Relaxed surfaces of Ba2SrO4 (P4/nmm)

Miller indices refer to the conventional cell with roughly a = 3.8 Å, c = 17.7 Å. A slab's termination, or an adsorbate's site, needn't be the most stable one. Unless it was free, the lattice is the bulk crystal's, which may come from another functional.

A (001) slab with H2O added as an adsorbate (16 Ba, 2 H, 33 O and 8 Sr atoms), relaxed in r2SCAN with the first 16 atoms held:
59
Lattice="7.591 0 0 0 7.591 0 0 0 30.6584" pbc="T T F"
Ba 0.942 0.951 6.641
Ba 4.738 0.951 6.642
Ba 0.942 4.746 6.642
Ba 4.737 4.747 6.642
O 2.839 2.849 6.831
O 6.633 2.851 6.831
O 2.837 6.646 6.831
O 6.635 6.644 6.83
O 0.942 0.952 9.268
O 4.738 0.95 9.267
Sr 2.839 2.849 9.259
Sr 6.634 2.849 9.259
O 0.942 4.745 9.27
O 4.737 4.747 9.27
Sr 2.838 6.645 9.259
Sr 6.635 6.645 9.258
O 2.842 2.848 11.656
O 6.634 2.849 11.655
O 2.839 6.646 11.656
O 6.636 6.645 11.655
Ba 0.942 0.954 12.314
Ba 4.738 0.952 12.32
Ba 0.942 4.745 12.319
Ba 4.737 4.747 12.312
O 2.843 2.849 13.126
O 6.632 2.85 13.126
O 2.84 6.646 13.126
O 6.636 6.645 13.125
O 0.941 0.96 15.024
O 4.739 0.954 15.039
O 0.945 4.738 15.028
O 4.739 4.746 15.035
Ba 2.847 2.851 15.848
Ba 2.841 6.646 15.836
Ba 6.637 6.644 15.831
Ba 6.63 2.853 15.852
O 4.742 0.944 16.511
O 0.942 0.955 16.489
O 0.943 4.747 16.498
O 4.737 4.758 16.505
Sr 0.942 0.925 18.853
Sr 4.742 0.918 18.927
O 2.856 2.845 18.904
O 6.622 2.853 18.909
Sr 0.945 4.766 18.904
Sr 4.738 4.788 18.896
O 2.825 6.656 18.885
O 6.656 6.651 18.893
O 0.936 1.042 21.243
O 0.956 4.686 21.297
O 4.751 0.925 21.352
O 4.733 4.759 21.354
Ba 2.895 2.89 21.497
Ba 6.579 2.902 21.53
Ba 6.626 6.589 21.648
Ba 2.853 6.592 21.678
H 0.936 0.8 22.214
O 0.937 7.471 23.502
H 0.932 0.088 24.436

A (001) slab with H2O added as an adsorbate (16 Ba, 2 H, 33 O and 8 Sr atoms), relaxed in r2SCAN with the first 16 atoms held:
59
Lattice="7.591 0 0 0 7.591 0 0 0 30.6584" pbc="T T F"
Ba 0.942 0.951 6.641
Ba 4.738 0.951 6.642
Ba 0.942 4.746 6.642
Ba 4.737 4.747 6.642
O 2.839 2.849 6.831
O 6.633 2.851 6.831
O 2.837 6.646 6.831
O 6.635 6.644 6.83
O 0.942 0.952 9.268
O 4.738 0.95 9.267
Sr 2.839 2.849 9.259
Sr 6.634 2.849 9.259
O 0.942 4.745 9.27
O 4.737 4.747 9.27
Sr 2.838 6.645 9.259
Sr 6.635 6.645 9.258
O 2.842 2.848 11.655
O 6.634 2.849 11.655
O 2.839 6.645 11.655
O 6.636 6.644 11.654
Ba 0.942 0.952 12.313
Ba 4.738 0.95 12.32
Ba 0.943 4.746 12.319
Ba 4.737 4.747 12.312
O 2.843 2.848 13.125
O 6.632 2.849 13.125
O 2.84 6.645 13.125
O 6.635 6.644 13.124
O 0.942 0.956 15.022
O 4.74 0.951 15.037
O 0.945 4.738 15.026
O 4.738 4.747 15.034
Ba 2.848 2.849 15.843
Ba 6.63 2.851 15.841
Ba 2.841 6.644 15.842
Ba 6.637 6.642 15.835
O 4.742 0.945 16.509
O 0.94 0.957 16.487
O 0.944 4.743 16.497
O 4.738 4.752 16.504
Sr 0.943 0.925 18.85
Sr 4.744 0.916 18.925
O 2.855 2.841 18.904
O 6.621 2.851 18.915
Sr 0.945 4.761 18.902
Sr 4.739 4.785 18.894
O 6.655 6.648 18.885
O 2.824 6.655 18.876
O 0.938 1.039 21.241
O 4.753 0.919 21.35
O 0.959 4.682 21.293
O 4.733 4.759 21.352
Ba 2.897 2.889 21.496
Ba 6.58 2.9 21.53
Ba 6.626 6.586 21.647
Ba 2.849 6.589 21.678
H 0.935 0.808 22.212
O 0.932 7.465 23.501
H 0.923 0.032 24.446

A (001) slab (16 Ba, 32 O and 8 Sr atoms), relaxed in r2SCAN with the first 16 atoms held:
56
Lattice="7.591 0 0 0 7.591 0 0 0 30.6584" pbc="T T F"
Ba 0.942 0.951 6.641
Ba 4.738 0.951 6.642
Ba 0.942 4.746 6.642
Ba 4.737 4.747 6.642
O 2.839 2.849 6.831
O 6.633 2.851 6.831
O 2.837 6.646 6.831
O 6.635 6.644 6.83
O 0.942 0.952 9.268
O 4.738 0.95 9.267
Sr 2.839 2.849 9.259
Sr 6.634 2.849 9.259
O 0.942 4.745 9.27
O 4.737 4.747 9.27
Sr 2.838 6.645 9.259
Sr 6.635 6.645 9.258
O 2.84 2.848 11.654
O 6.634 2.849 11.654
O 2.839 6.645 11.656
O 6.635 6.644 11.655
Ba 0.942 0.951 12.317
Ba 4.737 0.95 12.318
Ba 0.942 4.746 12.316
Ba 4.736 4.747 12.314
O 2.84 2.848 13.124
O 6.634 2.849 13.124
O 2.838 6.645 13.127
O 6.636 6.644 13.126
O 4.739 0.95 15.031
O 0.94 0.952 15.03
O 0.944 4.743 15.031
O 4.737 4.747 15.032
Ba 2.841 2.846 15.839
Ba 6.634 2.849 15.839
Ba 2.839 6.644 15.844
Ba 6.638 6.643 15.837
O 4.741 0.95 16.501
O 0.94 0.955 16.5
O 0.943 4.742 16.501
O 4.737 4.745 16.502
Sr 0.942 0.946 18.899
Sr 4.74 0.952 18.899
O 2.844 2.845 18.894
O 6.63 2.852 18.894
Sr 0.942 4.743 18.898
Sr 4.737 4.745 18.897
O 2.835 6.646 18.879
O 6.641 6.641 18.888
O 4.744 0.944 21.324
O 0.936 0.958 21.324
O 0.95 4.743 21.326
O 4.73 4.757 21.325
Ba 2.841 2.844 21.514
Ba 6.634 2.849 21.514
Ba 2.839 6.642 21.515
Ba 6.638 6.641 21.516
